Relaxed point defects in Pd3Ta (P63/mmc)

Each is one defect in a periodic cell, named by the atoms that it adds and removes. Nearby atoms may have rearranged, and its site needn't be the most stable one. Unless it was free, the lattice is the bulk crystal's, which may come from another functional.

One Pd vacancy (Pd35Ta12), relaxed in r2SCAN:
47
Lattice="0 0 9.2859 8.2539 4.7654 0 -8.2539 4.7654 0" pbc="T T T"
Pd -1.385 0.812 1.161
Pd 1.413 0.873 1.161
Ta -5.503 3.189 1.161
Pd -2.74 3.174 1.161
Ta 0.04 3.192 1.161
Ta 5.462 3.192 1.161
Pd -4.164 5.638 1.161
Pd -1.366 5.577 1.161
Pd 1.37 5.557 1.161
Pd 4.133 5.557 1.161
Pd -0.011 7.94 1.161
Pd 1.396 3.934 3.431
Pd 4.106 3.934 3.431
Pd 0.003 1.603 3.482
Ta 2.751 1.597 3.46
Pd -4.138 3.961 3.48
Pd -1.353 3.965 3.482
Pd 6.856 3.965 3.482
Pd -2.755 6.368 3.482
Ta 0.003 6.353 3.479
Pd 2.751 6.359 3.466
Ta 5.499 6.353 3.479
Pd 1.387 8.726 3.48
Pd 1.398 0.807 5.804
Pd -2.751 3.16 5.804
Ta 0.009 3.18 5.804
Pd 2.751 3.174 5.804
Ta 5.494 3.18 5.804
Pd -4.15 5.573 5.804
Pd -1.363 5.566 5.804
Pd 1.362 5.557 5.804
Pd 4.141 5.557 5.804
Pd 6.865 5.566 5.804
Pd 0 7.926 5.804
Ta 2.751 7.937 5.804
Pd 0.003 1.603 8.125
Ta 2.751 1.597 8.148
Pd -4.138 3.961 8.127
Pd -1.353 3.965 8.125
Pd 6.856 3.965 8.125
Pd -2.755 6.368 8.125
Ta 0.003 6.353 8.129
Pd 2.751 6.359 8.141
Ta 5.499 6.353 8.129
Pd 1.387 8.726 8.127
Pd 1.396 3.934 8.177
Pd 4.106 3.934 8.177
